Relaxed crystal structures

CuTi2O5 (C2/c), relaxed in HSE06:
{"group": "C2/c", "cell": {"a": 10.313, "b": 5.016, "c": 6.891, "beta": 108.81}, "sites": [["Cu", "4a", 0, 0, 0], ["Ti", "8f", 0.1343, 0.4788, 0.2224], ["O", "4e", 0, 0.1961, 0.25], ["O", "8f", 0.0808, 0.3512, 0.942], ["O", "8f", 0.2084, 0.1961, 0.6708]]}

Cu8Ti15SbO40 (P1), relaxed in HSE06:
{"group": "P1", "cell": {"a": 8.583, "b": 10.379, "c": 8.585, "alpha": 73.65, "beta": 72.12, "gamma": 73.98}, "sites": [["Cu", "1a", 0, 0, 0], ["Cu", "1a", 0.2503, 0.0009, 0.2497], ["Cu", "1a", 0.4993, 0.0007, 0.5006], ["Cu", "1a", 0.7484, -0.0004, 0.7508], ["Cu", "1a", -0.0025, 0.5003, 0.5064], ["Cu", "1a", 0.2494, 0.4997, 0.7472], ["Cu", "1a", 0.5057, 0.5042, -0.0074], ["Cu", "1a", 0.7409, 0.5092, 0.2485], ["Sb", "1a", 0.2164, 0.3736, 0.1945], ["Ti", "1a", 0.2817, 0.1352, 0.8043], ["Ti", "1a", 0.5552, 0.1349, 0.0301], ["Ti", "1a", 0.9412, 0.3645, 0.9663], ["Ti", "1a", 0.7205, 0.3658, 0.6933], ["Ti", "1a", 0.7825, 0.134, 0.3047], ["Ti", "1a", 0.0512, 0.1294, 0.5365], ["Ti", "1a", 0.4507, 0.3663, 0.4697], ["Ti", "1a", 0.2199, 0.8649, 0.6952], ["Ti", "1a", 0.2838, 0.6365, 0.3069], ["Ti", "1a", 0.5571, 0.633, 0.5314], ["Ti", "1a", 0.944, 0.8671, 0.4676], ["Ti", "1a", 0.7139, 0.87, 0.1978], ["Ti", "1a", 0.7797, 0.6362, 0.8044], ["Ti", "1a", 0.0427, 0.6395, 0.0283], ["Ti", "1a", 0.4448, 0.867, 0.9676], ["O", "1a", 0.7765, 0.0004, 0.9731], ["O", "1a", 0.223, 0.0004, 0.0267], ["O", "1a", 0.8956, 0.4157, 0.7447], ["O", "1a", 0.6077, 0.0785, 0.2549], ["O", "1a", 0.5045, 0.081, 0.856], ["O", "1a", 1.0053, 0.4121, 0.1351], ["O", "1a", 0.1687, 0.2918, 0.8643], ["O", "1a", 0.332, 0.2026, 0.1334], ["O", "1a", 0.881, 0.2069, 0.0789], ["O", "1a", 0.6153, 0.2926, 0.9197], ["O", "1a", 0.2764, -0.0013, 0.4744], ["O", "1a", 0.7231, -0.0003, 0.5269], ["O", "1a", 0.4038, 0.4186, 0.2404], ["O", "1a", 0.1066, 0.0808, 0.7547], ["O", "1a", 0.0038, 0.0814, 0.3564], ["O", "1a", 0.4952, 0.4197, 0.6439], ["O", "1a", 0.6705, 0.29, 0.3685], ["O", "1a", 0.8304, 0.2064, 0.634], ["O", "1a", 0.3845, 0.21, 0.5797], ["O", "1a", 0.1181, 0.2887, 0.4228], ["O", "1a", 0.7744, 0.5007, 0.4853], ["O", "1a", 0.2212, 0.4981, 0.5252], ["O", "1a", 0.893, 0.9197, 0.2459], ["O", "1a", 0.6051, 0.5845, 0.7548], ["O", "1a", 0.4878, 0.5885, 0.3647], ["O", "1a", 0.9958, 0.9212, 0.6426], ["O", "1a", 0.1675, 0.7926, 0.3663], ["O", "1a", 0.3307, 0.7076, 0.6383], ["O", "1a", 0.8842, 0.7089, 0.5783], ["O", "1a", 0.6165, 0.7922, 0.4203], ["O", "1a", 0.2823, 0.5001, 0.9698], ["O", "1a", 0.7281, 0.5014, 0.014], ["O", "1a", 0.3932, 0.9199, 0.7455], ["O", "1a", 0.1089, 0.5684, 0.2533], ["O", "1a", 0.0059, 0.5848, 0.8528], ["O", "1a", 0.495, 0.9191, 0.1436], ["O", "1a", 0.669, 0.7938, 0.8664], ["O", "1a", 0.829, 0.7111, 0.1337], ["O", "1a", 0.3806, 0.71, 0.0801], ["O", "1a", 0.114, 0.793, 0.9209]]}

Cu8Ti15IrO40 (P1), relaxed in HSE06:
{"group": "P1", "cell": {"a": 8.538, "b": 10.412, "c": 8.536, "alpha": 74.06, "beta": 72.08, "gamma": 73.66}, "sites": [["Cu", "1a", 0, 0, 0], ["Cu", "1a", 0.249, 0.0027, 0.2503], ["Cu", "1a", 0.5016, -0.0006, 0.5009], ["Cu", "1a", 0.7501, 0.0008, 0.7524], ["Cu", "1a", -0.0004, 0.4993, 0.5039], ["Cu", "1a", 0.2529, 0.4982, 0.7491], ["Cu", "1a", 0.507, 0.5008, -0.0033], ["Cu", "1a", 0.7518, 0.4987, 0.2523], ["Ir", "1a", 0.2082, 0.3853, 0.1969], ["Ti", "1a", 0.2831, 0.1338, 0.8059], ["Ti", "1a", 0.5425, 0.1379, 0.0398], ["Ti", "1a", 0.9454, 0.3615, 0.9659], ["Ti", "1a", 0.7156, 0.3628, 0.699], ["Ti", "1a", 0.7854, 0.1322, 0.3046], ["Ti", "1a", 0.0545, 0.1341, 0.5348], ["Ti", "1a", 0.4471, 0.3624, 0.4693], ["Ti", "1a", 0.2205, 0.8666, 0.6915], ["Ti", "1a", 0.2918, 0.6339, 0.3055], ["Ti", "1a", 0.5595, 0.636, 0.5334], ["Ti", "1a", 0.9451, 0.8653, 0.4693], ["Ti", "1a", 0.7183, 0.8698, 0.1925], ["Ti", "1a", 0.7845, 0.635, 0.8053], ["Ti", "1a", 0.0546, 0.6407, 0.0245], ["Ti", "1a", 0.4455, 0.8673, 0.9674], ["O", "1a", 0.7778, -0.0019, 0.9745], ["O", "1a", 0.2226, 0.0011, 0.0274], ["O", "1a", 0.8942, 0.4173, 0.7464], ["O", "1a", 0.6072, 0.0793, 0.2569], ["O", "1a", 0.5037, 0.0801, 0.8586], ["O", "1a", 0.9903, 0.4138, 0.1459], ["O", "1a", 0.1718, 0.2925, 0.8667], ["O", "1a", 0.3269, 0.2111, 0.1371], ["O", "1a", 0.8836, 0.2052, 0.0784], ["O", "1a", 0.615, 0.292, 0.9224], ["O", "1a", 0.2788, -0.003, 0.4745], ["O", "1a", 0.724, -0.0007, 0.5289], ["O", "1a", 0.404, 0.422, 0.239], ["O", "1a", 0.1077, 0.0809, 0.7557], ["O", "1a", 0.0055, 0.0783, 0.3568], ["O", "1a", 0.4964, 0.4179, 0.6431], ["O", "1a", 0.6718, 0.2901, 0.3663], ["O", "1a", 0.8261, 0.2066, 0.6363], ["O", "1a", 0.3856, 0.2066, 0.5804], ["O", "1a", 0.1186, 0.2847, 0.4268], ["O", "1a", 0.7783, 0.4992, 0.4749], ["O", "1a", 0.2255, 0.4977, 0.5249], ["O", "1a", 0.8945, 0.9187, 0.247], ["O", "1a", 0.6082, 0.5825, 0.7554], ["O", "1a", 0.5076, 0.5827, 0.356], ["O", "1a", 0.9969, 0.9168, 0.6446], ["O", "1a", 0.1704, 0.7877, 0.3682], ["O", "1a", 0.3319, 0.7075, 0.6334], ["O", "1a", 0.8834, 0.7075, 0.5803], ["O", "1a", 0.6183, 0.7919, 0.4201], ["O", "1a", 0.2821, 0.5069, 0.9679], ["O", "1a", 0.7278, 0.5005, 0.0267], ["O", "1a", 0.3955, 0.9187, 0.7458], ["O", "1a", 0.1089, 0.5728, 0.255], ["O", "1a", 0.0084, 0.5832, 0.8541], ["O", "1a", 0.4936, 0.9215, 0.1451], ["O", "1a", 0.6717, 0.7912, 0.8693], ["O", "1a", 0.8334, 0.7097, 0.1337], ["O", "1a", 0.3826, 0.7108, 0.0805], ["O", "1a", 0.1173, 0.7956, 0.9199]]}

Cu8Ti15SbO40 (P1), relaxed in r2SCAN:
{"group": "P1", "cell": {"a": 8.579, "b": 10.385, "c": 8.571, "alpha": 73.94, "beta": 71.91, "gamma": 73.89}, "sites": [["Cu", "1a", 0, 0, 0], ["Cu", "1a", 0.2497, 0.0002, 0.2501], ["Cu", "1a", 0.5003, 0.0008, 0.5002], ["Cu", "1a", 0.7499, -0.0008, 0.7506], ["Cu", "1a", -0.0031, 0.5039, 0.5039], ["Cu", "1a", 0.2502, 0.4995, 0.7472], ["Cu", "1a", 0.5069, 0.5031, -0.0041], ["Cu", "1a", 0.7488, 0.5007, 0.2512], ["Sb", "1a", 0.2128, 0.3747, 0.1963], ["Ti", "1a", 0.284, 0.1339, 0.8053], ["Ti", "1a", 0.554, 0.1354, 0.0324], ["Ti", "1a", 0.9442, 0.3621, 0.9621], ["Ti", "1a", 0.7164, 0.3655, 0.6953], ["Ti", "1a", 0.7837, 0.1341, 0.3042], ["Ti", "1a", 0.0511, 0.1305, 0.5372], ["Ti", "1a", 0.4491, 0.3636, 0.4709], ["Ti", "1a", 0.2201, 0.8661, 0.6929], ["Ti", "1a", 0.2894, 0.6349, 0.3058], ["Ti", "1a", 0.5556, 0.6356, 0.5348], ["Ti", "1a", 0.9455, 0.8665, 0.4661], ["Ti", "1a", 0.7136, 0.8692, 0.1978], ["Ti", "1a", 0.7837, 0.636, 0.8038], ["Ti", "1a", 0.046, 0.6425, 0.0266], ["Ti", "1a", 0.4456, 0.8655, 0.967], ["O", "1a", 0.7782, -0.0004, 0.9726], ["O", "1a", 0.2217, 0, 0.0279], ["O", "1a", 0.8934, 0.4173, 0.7461], ["O", "1a", 0.6082, 0.0809, 0.2529], ["O", "1a", 0.5046, 0.0808, 0.8564], ["O", "1a", 0.9948, 0.4148, 0.1421], ["O", "1a", 0.1732, 0.2946, 0.8645], ["O", "1a", 0.3271, 0.2021, 0.1351], ["O", "1a", 0.885, 0.2038, 0.0752], ["O", "1a", 0.6143, 0.2947, 0.9228], ["O", "1a", 0.2766, -0.0009, 0.4736], ["O", "1a", 0.7245, 0, 0.5268], ["O", "1a", 0.4038, 0.4157, 0.2425], ["O", "1a", 0.1063, 0.0821, 0.755], ["O", "1a", 0.0045, 0.0826, 0.3554], ["O", "1a", 0.4968, 0.4175, 0.6444], ["O", "1a", 0.6748, 0.2941, 0.3649], ["O", "1a", 0.8265, 0.2052, 0.6362], ["O", "1a", 0.3872, 0.2049, 0.5775], ["O", "1a", 0.1145, 0.2926, 0.4269], ["O", "1a", 0.7756, 0.5009, 0.4744], ["O", "1a", 0.2247, 0.4988, 0.5239], ["O", "1a", 0.8946, 0.9183, 0.2454], ["O", "1a", 0.6076, 0.5837, 0.7534], ["O", "1a", 0.503, 0.584, 0.357], ["O", "1a", 0.9967, 0.9203, 0.6425], ["O", "1a", 0.1728, 0.7929, 0.3641], ["O", "1a", 0.3273, 0.7045, 0.6371], ["O", "1a", 0.8861, 0.7063, 0.5763], ["O", "1a", 0.6143, 0.7955, 0.4241], ["O", "1a", 0.2806, 0.4996, 0.9708], ["O", "1a", 0.728, 0.5011, 0.0257], ["O", "1a", 0.3936, 0.9175, 0.7473], ["O", "1a", 0.1106, 0.5712, 0.252], ["O", "1a", 0.0056, 0.5861, 0.8532], ["O", "1a", 0.4952, 0.9184, 0.1445], ["O", "1a", 0.6732, 0.7947, 0.8654], ["O", "1a", 0.8271, 0.7071, 0.1373], ["O", "1a", 0.3846, 0.7058, 0.0769], ["O", "1a", 0.1127, 0.798, 0.9222]]}

Cu8Ti15SiO40 (P1), relaxed in HSE06:
{"group": "P1", "cell": {"a": 8.509, "b": 10.317, "c": 8.506, "alpha": 73.79, "beta": 72.23, "gamma": 73.85}, "sites": [["Cu", "1a", 0, 0, 0], ["Cu", "1a", 0.2488, -0.0014, 0.251], ["Cu", "1a", 0.5025, -0.0032, 0.5018], ["Cu", "1a", 0.7518, 0.0022, 0.7537], ["Cu", "1a", 0.0022, 0.4946, 0.5047], ["Cu", "1a", 0.2554, 0.493, 0.7569], ["Cu", "1a", 0.5052, 0.4925, 0.0075], ["Cu", "1a", 0.7573, 0.4956, 0.2551], ["Si", "1a", 0.216, 0.3797, 0.196], ["Ti", "1a", 0.2865, 0.1301, 0.8044], ["Ti", "1a", 0.5349, 0.1397, 0.0452], ["Ti", "1a", 0.9551, 0.3616, 0.9713], ["Ti", "1a", 0.7182, 0.3626, 0.7013], ["Ti", "1a", 0.7844, 0.1334, 0.3059], ["Ti", "1a", 0.0643, 0.1414, 0.5231], ["Ti", "1a", 0.4458, 0.3625, 0.4678], ["Ti", "1a", 0.2148, 0.8654, 0.6974], ["Ti", "1a", 0.2863, 0.6304, 0.3075], ["Ti", "1a", 0.5546, 0.6331, 0.5359], ["Ti", "1a", 0.9446, 0.8631, 0.4725], ["Ti", "1a", 0.7196, 0.8674, 0.1932], ["Ti", "1a", 0.7851, 0.6293, 0.8083], ["Ti", "1a", 0.0547, 0.6323, 0.035], ["Ti", "1a", 0.4483, 0.8634, 0.9677], ["O", "1a", 0.7796, -0.0044, 0.9765], ["O", "1a", 0.2227, -0.0004, 0.0276], ["O", "1a", 0.8961, 0.4182, 0.7493], ["O", "1a", 0.606, 0.0807, 0.2578], ["O", "1a", 0.5053, 0.0811, 0.8585], ["O", "1a", 1.0182, 0.4091, 0.1438], ["O", "1a", 0.1756, 0.2902, 0.8625], ["O", "1a", 0.3248, 0.2281, 0.1334], ["O", "1a", 0.8897, 0.2036, 0.0812], ["O", "1a", 0.6223, 0.2877, 0.9243], ["O", "1a", 0.2788, -0.0016, 0.4728], ["O", "1a", 0.7245, 0, 0.5302], ["O", "1a", 0.3892, 0.4128, 0.246], ["O", "1a", 0.1101, 0.0805, 0.75], ["O", "1a", 0.008, 0.0797, 0.3579], ["O", "1a", 0.4969, 0.4148, 0.6473], ["O", "1a", 0.6741, 0.2944, 0.3638], ["O", "1a", 0.838, 0.2094, 0.629], ["O", "1a", 0.3874, 0.2036, 0.5771], ["O", "1a", 0.1297, 0.2972, 0.4016], ["O", "1a", 0.7778, 0.4991, 0.4757], ["O", "1a", 0.2252, 0.4957, 0.531], ["O", "1a", 0.8926, 0.9174, 0.25], ["O", "1a", 0.6069, 0.5773, 0.7606], ["O", "1a", 0.5024, 0.5791, 0.3597], ["O", "1a", 0.9957, 0.914, 0.6482], ["O", "1a", 0.1686, 0.7874, 0.3687], ["O", "1a", 0.3291, 0.7058, 0.6384], ["O", "1a", 0.8819, 0.7046, 0.5832], ["O", "1a", 0.6149, 0.791, 0.4216], ["O", "1a", 0.2803, 0.4908, 0.9883], ["O", "1a", 0.731, 0.4949, 0.0341], ["O", "1a", 0.396, 0.917, 0.7477], ["O", "1a", 0.113, 0.5628, 0.258], ["O", "1a", 0.0105, 0.578, 0.8588], ["O", "1a", 0.4923, 0.923, 0.146], ["O", "1a", 0.673, 0.7877, 0.8731], ["O", "1a", 0.8326, 0.702, 0.1411], ["O", "1a", 0.3835, 0.7062, 0.0821], ["O", "1a", 0.1179, 0.7906, 0.9256]]}

Cu8Ti15WO40 (P1), relaxed in r2SCAN:
{"group": "P1", "cell": {"a": 8.596, "b": 10.331, "c": 8.606, "alpha": 73.69, "beta": 72.15, "gamma": 74}, "sites": [["Cu", "1a", 0, 0, 0], ["Cu", "1a", 0.2494, -0.0041, 0.2505], ["Cu", "1a", 0.497, 0.0025, 0.4972], ["Cu", "1a", 0.7461, -0.0013, 0.7466], ["Cu", "1a", -0.007, 0.5066, 0.5], ["Cu", "1a", 0.2447, 0.5005, 0.7485], ["Cu", "1a", 0.5037, 0.5021, -0.0044], ["Cu", "1a", 0.7458, 0.5008, 0.249], ["W", "1a", 0.2148, 0.3651, 0.1963], ["Ti", "1a", 0.2814, 0.134, 0.8025], ["Ti", "1a", 0.5689, 0.1274, 0.0228], ["Ti", "1a", 0.9436, 0.3651, 0.9574], ["Ti", "1a", 0.7156, 0.3673, 0.6935], ["Ti", "1a", 0.7779, 0.1386, 0.301], ["Ti", "1a", 0.0459, 0.1243, 0.5387], ["Ti", "1a", 0.444, 0.3676, 0.4733], ["Ti", "1a", 0.2187, 0.8654, 0.6947], ["Ti", "1a", 0.28, 0.6375, 0.3052], ["Ti", "1a", 0.5496, 0.6341, 0.5341], ["Ti", "1a", 0.9409, 0.8695, 0.4633], ["Ti", "1a", 0.7122, 0.8633, 0.201], ["Ti", "1a", 0.7797, 0.6372, 0.804], ["Ti", "1a", 0.0462, 0.6394, 0.0308], ["Ti", "1a", 0.4425, 0.8655, 0.9674], ["O", "1a", 0.7773, -0.0001, 0.9704], ["O", "1a", 0.2229, -0.0001, 0.0261], ["O", "1a", 0.8939, 0.4168, 0.7435], ["O", "1a", 0.6042, 0.0853, 0.2473], ["O", "1a", 0.5, 0.0829, 0.8554], ["O", "1a", 1.0064, 0.4089, 0.1417], ["O", "1a", 0.1721, 0.2951, 0.8609], ["O", "1a", 0.3243, 0.209, 0.1308], ["O", "1a", 0.8844, 0.2057, 0.0738], ["O", "1a", 0.6139, 0.2948, 0.9198], ["O", "1a", 0.275, -0.0007, 0.4723], ["O", "1a", 0.7203, 0.0028, 0.5218], ["O", "1a", 0.3903, 0.413, 0.2444], ["O", "1a", 0.105, 0.0829, 0.7507], ["O", "1a", -0.0009, 0.0841, 0.3536], ["O", "1a", 0.4957, 0.417, 0.6443], ["O", "1a", 0.6687, 0.3012, 0.3576], ["O", "1a", 0.8258, 0.2075, 0.631], ["O", "1a", 0.3863, 0.2052, 0.5756], ["O", "1a", 0.1185, 0.2912, 0.4163], ["O", "1a", 0.772, 0.5018, 0.4721], ["O", "1a", 0.2203, 0.4988, 0.5217], ["O", "1a", 0.8889, 0.9168, 0.2461], ["O", "1a", 0.6079, 0.5831, 0.7497], ["O", "1a", 0.4923, 0.5853, 0.36], ["O", "1a", 0.9961, 0.9238, 0.6386], ["O", "1a", 0.1687, 0.797, 0.3618], ["O", "1a", 0.3234, 0.7028, 0.64], ["O", "1a", 0.8851, 0.708, 0.5783], ["O", "1a", 0.6097, 0.796, 0.4243], ["O", "1a", 0.2754, 0.4975, 0.9768], ["O", "1a", 0.7259, 0.4993, 0.0244], ["O", "1a", 0.3905, 0.9166, 0.7483], ["O", "1a", 0.1059, 0.5749, 0.2515], ["O", "1a", -0.0001, 0.5821, 0.8599], ["O", "1a", 0.4969, 0.9184, 0.1417], ["O", "1a", 0.6704, 0.7965, 0.8644], ["O", "1a", 0.823, 0.7011, 0.1406], ["O", "1a", 0.3831, 0.7035, 0.0765], ["O", "1a", 0.1075, 0.7978, 0.9219]]}

Cu8HfTi15O40 (P1), relaxed in r2SCAN:
{"group": "P1", "cell": {"a": 8.554, "b": 10.451, "c": 8.514, "alpha": 74.08, "beta": 71.81, "gamma": 74.31}, "sites": [["Cu", "1a", 0, 0, 0], ["Cu", "1a", 0.2485, -0.0015, 0.2506], ["Cu", "1a", 0.4974, 0.0014, 0.4987], ["Cu", "1a", 0.7486, -0.0014, 0.7489], ["Cu", "1a", -0.0041, 0.503, 0.4975], ["Cu", "1a", 0.2458, 0.5056, 0.7438], ["Cu", "1a", 0.4975, 0.5064, -0.0049], ["Cu", "1a", 0.743, 0.5042, 0.2471], ["Hf", "1a", 0.2125, 0.3624, 0.1899], ["Ti", "1a", 0.2824, 0.1371, 0.8059], ["Ti", "1a", 0.5572, 0.1326, 0.0316], ["Ti", "1a", 0.9382, 0.3657, 0.9627], ["Ti", "1a", 0.7096, 0.367, 0.6955], ["Ti", "1a", 0.7818, 0.1359, 0.3051], ["Ti", "1a", 0.0452, 0.1347, 0.5407], ["Ti", "1a", 0.4445, 0.3678, 0.4637], ["Ti", "1a", 0.2159, 0.8676, 0.691], ["Ti", "1a", 0.2827, 0.6381, 0.302], ["Ti", "1a", 0.553, 0.6365, 0.5329], ["Ti", "1a", 0.944, 0.8674, 0.4625], ["Ti", "1a", 0.7144, 0.866, 0.195], ["Ti", "1a", 0.7838, 0.6371, 0.8005], ["Ti", "1a", 0.0503, 0.6409, 0.0287], ["Ti", "1a", 0.4453, 0.8665, 0.9635], ["O", "1a", 0.7788, -0.0001, 0.97], ["O", "1a", 0.2219, -0.0013, 0.0289], ["O", "1a", 0.8904, 0.4199, 0.7422], ["O", "1a", 0.6064, 0.0777, 0.2565], ["O", "1a", 0.5055, 0.0796, 0.8537], ["O", "1a", 0.9791, 0.4224, 0.1429], ["O", "1a", 0.1694, 0.2938, 0.8746], ["O", "1a", 0.3329, 0.1852, 0.1376], ["O", "1a", 0.8765, 0.2082, 0.0746], ["O", "1a", 0.6063, 0.2969, 0.923], ["O", "1a", 0.2745, 0.0016, 0.4709], ["O", "1a", 0.7197, -0.0008, 0.5275], ["O", "1a", 0.3982, 0.4215, 0.2419], ["O", "1a", 0.1036, 0.0829, 0.7585], ["O", "1a", -0.0019, 0.0865, 0.3569], ["O", "1a", 0.4899, 0.4229, 0.6423], ["O", "1a", 0.6697, 0.2933, 0.368], ["O", "1a", 0.8192, 0.2067, 0.6398], ["O", "1a", 0.3795, 0.2108, 0.5789], ["O", "1a", 0.1068, 0.2924, 0.4352], ["O", "1a", 0.7747, 0.5013, 0.4702], ["O", "1a", 0.2181, 0.5033, 0.5245], ["O", "1a", 0.8955, 0.9202, 0.2416], ["O", "1a", 0.6043, 0.5832, 0.7529], ["O", "1a", 0.5033, 0.5845, 0.3531], ["O", "1a", 0.9926, 0.9204, 0.6425], ["O", "1a", 0.1732, 0.7983, 0.3608], ["O", "1a", 0.3256, 0.7092, 0.6309], ["O", "1a", 0.8855, 0.7075, 0.5716], ["O", "1a", 0.6166, 0.7938, 0.4229], ["O", "1a", 0.2755, 0.507, 0.9624], ["O", "1a", 0.7174, 0.504, 0.024], ["O", "1a", 0.3922, 0.9217, 0.7408], ["O", "1a", 0.1056, 0.5817, 0.2514], ["O", "1a", 0.0035, 0.5851, 0.8512], ["O", "1a", 0.5007, 0.912, 0.1404], ["O", "1a", 0.6716, 0.7948, 0.8594], ["O", "1a", 0.826, 0.7085, 0.1312], ["O", "1a", 0.3822, 0.7076, 0.0736], ["O", "1a", 0.1136, 0.7976, 0.9202]]}

Cu8Ti15SiO40 (P1), relaxed in r2SCAN:
{"group": "P1", "cell": {"a": 8.503, "b": 10.336, "c": 8.498, "alpha": 73.88, "beta": 71.96, "gamma": 73.99}, "sites": [["Cu", "1a", 0, 0, 0], ["Cu", "1a", 0.249, -0.0013, 0.2509], ["Cu", "1a", 0.5025, -0.0034, 0.502], ["Cu", "1a", 0.7518, 0.0019, 0.7536], ["Cu", "1a", 0.0018, 0.4951, 0.5051], ["Cu", "1a", 0.2552, 0.4928, 0.7572], ["Cu", "1a", 0.5054, 0.4929, 0.0071], ["Cu", "1a", 0.7574, 0.4957, 0.2549], ["Si", "1a", 0.2152, 0.3785, 0.1966], ["Ti", "1a", 0.2877, 0.1309, 0.8039], ["Ti", "1a", 0.5349, 0.1398, 0.0462], ["Ti", "1a", 0.9553, 0.3611, 0.9704], ["Ti", "1a", 0.7175, 0.3618, 0.7015], ["Ti", "1a", 0.7854, 0.1341, 0.3056], ["Ti", "1a", 0.0638, 0.1413, 0.5245], ["Ti", "1a", 0.4464, 0.3621, 0.4663], ["Ti", "1a", 0.2134, 0.8648, 0.698], ["Ti", "1a", 0.287, 0.6311, 0.3073], ["Ti", "1a", 0.5538, 0.6333, 0.5377], ["Ti", "1a", 0.9449, 0.8628, 0.4708], ["Ti", "1a", 0.718, 0.8662, 0.194], ["Ti", "1a", 0.7862, 0.6301, 0.808], ["Ti", "1a", 0.0541, 0.6329, 0.0363], ["Ti", "1a", 0.4484, 0.8628, 0.9666], ["O", "1a", 0.7806, -0.0041, 0.9752], ["O", "1a", 0.2217, -0.0003, 0.0288], ["O", "1a", 0.897, 0.4175, 0.7482], ["O", "1a", 0.6055, 0.0812, 0.2587], ["O", "1a", 0.5069, 0.0815, 0.8575], ["O", "1a", 1.0186, 0.4079, 0.1442], ["O", "1a", 0.1786, 0.2925, 0.8607], ["O", "1a", 0.3219, 0.2273, 0.1344], ["O", "1a", 0.8915, 0.201, 0.0782], ["O", "1a", 0.6215, 0.2895, 0.9273], ["O", "1a", 0.2802, -0.0021, 0.4717], ["O", "1a", 0.723, 0.0001, 0.5314], ["O", "1a", 0.3894, 0.4115, 0.2451], ["O", "1a", 0.1094, 0.0811, 0.7508], ["O", "1a", 0.0091, 0.0795, 0.357], ["O", "1a", 0.4962, 0.4141, 0.648], ["O", "1a", 0.6771, 0.2972, 0.3616], ["O", "1a", 0.835, 0.2068, 0.6301], ["O", "1a", 0.3894, 0.2013, 0.574], ["O", "1a", 0.1283, 0.2989, 0.4036], ["O", "1a", 0.7791, 0.499, 0.4748], ["O", "1a", 0.2237, 0.4956, 0.5326], ["O", "1a", 0.8933, 0.9163, 0.249], ["O", "1a", 0.606, 0.5779, 0.7618], ["O", "1a", 0.5029, 0.5796, 0.3593], ["O", "1a", 0.9941, 0.9142, 0.6491], ["O", "1a", 0.1716, 0.7897, 0.3678], ["O", "1a", 0.3258, 0.7031, 0.641], ["O", "1a", 0.8832, 0.7026, 0.5802], ["O", "1a", 0.613, 0.7932, 0.4247], ["O", "1a", 0.2815, 0.4903, 0.9878], ["O", "1a", 0.7298, 0.4946, 0.0351], ["O", "1a", 0.3966, 0.9161, 0.7468], ["O", "1a", 0.1123, 0.5631, 0.2592], ["O", "1a", 0.0111, 0.579, 0.8581], ["O", "1a", 0.4912, 0.9224, 0.1469], ["O", "1a", 0.676, 0.7899, 0.8722], ["O", "1a", 0.8292, 0.699, 0.1434], ["O", "1a", 0.3845, 0.7039, 0.0792], ["O", "1a", 0.1154, 0.7933, 0.929]]}

Cu8Ti15SnO40 (P1), relaxed in HSE06:
{"group": "P1", "cell": {"a": 8.559, "b": 10.431, "c": 8.529, "alpha": 73.92, "beta": 72.06, "gamma": 73.96}, "sites": [["Cu", "1a", 0, 0, 0], ["Cu", "1a", 0.2487, 0.0019, 0.2498], ["Cu", "1a", 0.4991, 0.001, 0.4997], ["Cu", "1a", 0.7492, -0.001, 0.7504], ["Cu", "1a", -0.0028, 0.5029, 0.5009], ["Cu", "1a", 0.2485, 0.5024, 0.7465], ["Cu", "1a", 0.5014, 0.5049, -0.0039], ["Cu", "1a", 0.7464, 0.5025, 0.2494], ["Sn", "1a", 0.2118, 0.3706, 0.1949], ["Ti", "1a", 0.2822, 0.1358, 0.8057], ["Ti", "1a", 0.5521, 0.1349, 0.0327], ["Ti", "1a", 0.9404, 0.3641, 0.9648], ["Ti", "1a", 0.7135, 0.366, 0.6964], ["Ti", "1a", 0.7822, 0.1338, 0.3059], ["Ti", "1a", 0.0484, 0.1332, 0.5386], ["Ti", "1a", 0.4469, 0.3664, 0.467], ["Ti", "1a", 0.2189, 0.8674, 0.6913], ["Ti", "1a", 0.2856, 0.6357, 0.304], ["Ti", "1a", 0.5558, 0.6363, 0.5328], ["Ti", "1a", 0.9452, 0.8666, 0.4656], ["Ti", "1a", 0.716, 0.8688, 0.1941], ["Ti", "1a", 0.7831, 0.6365, 0.8032], ["Ti", "1a", 0.0502, 0.641, 0.0272], ["Ti", "1a", 0.4448, 0.8676, 0.9663], ["O", "1a", 0.7775, -0.0008, 0.9727], ["O", "1a", 0.2231, 0, 0.027], ["O", "1a", 0.891, 0.4201, 0.7446], ["O", "1a", 0.6076, 0.0784, 0.2558], ["O", "1a", 0.505, 0.0796, 0.8548], ["O", "1a", 0.984, 0.4211, 0.1413], ["O", "1a", 0.1676, 0.2923, 0.8697], ["O", "1a", 0.3329, 0.1948, 0.1331], ["O", "1a", 0.8791, 0.2082, 0.0781], ["O", "1a", 0.612, 0.294, 0.9208], ["O", "1a", 0.2753, 0.0003, 0.4731], ["O", "1a", 0.7225, -0.0005, 0.5271], ["O", "1a", 0.4025, 0.4232, 0.2422], ["O", "1a", 0.1058, 0.0816, 0.7566], ["O", "1a", 0.0013, 0.0826, 0.3573], ["O", "1a", 0.494, 0.4211, 0.6427], ["O", "1a", 0.6704, 0.2903, 0.3692], ["O", "1a", 0.8242, 0.2078, 0.638], ["O", "1a", 0.3816, 0.211, 0.5803], ["O", "1a", 0.1092, 0.2896, 0.4332], ["O", "1a", 0.7753, 0.5012, 0.4731], ["O", "1a", 0.2223, 0.5011, 0.525], ["O", "1a", 0.8947, 0.9199, 0.2445], ["O", "1a", 0.6059, 0.583, 0.7537], ["O", "1a", 0.5047, 0.5835, 0.3555], ["O", "1a", 0.995, 0.9199, 0.643], ["O", "1a", 0.1702, 0.792, 0.3659], ["O", "1a", 0.3299, 0.7098, 0.6318], ["O", "1a", 0.8829, 0.7096, 0.577], ["O", "1a", 0.6175, 0.7923, 0.42], ["O", "1a", 0.2776, 0.5048, 0.9662], ["O", "1a", 0.7225, 0.5031, 0.0243], ["O", "1a", 0.393, 0.9208, 0.7434], ["O", "1a", 0.1073, 0.5786, 0.2533], ["O", "1a", 0.0044, 0.5862, 0.8521], ["O", "1a", 0.4978, 0.9169, 0.1422], ["O", "1a", 0.6695, 0.7924, 0.8648], ["O", "1a", 0.83, 0.711, 0.1317], ["O", "1a", 0.3815, 0.7108, 0.0786], ["O", "1a", 0.1161, 0.7949, 0.9188]]}
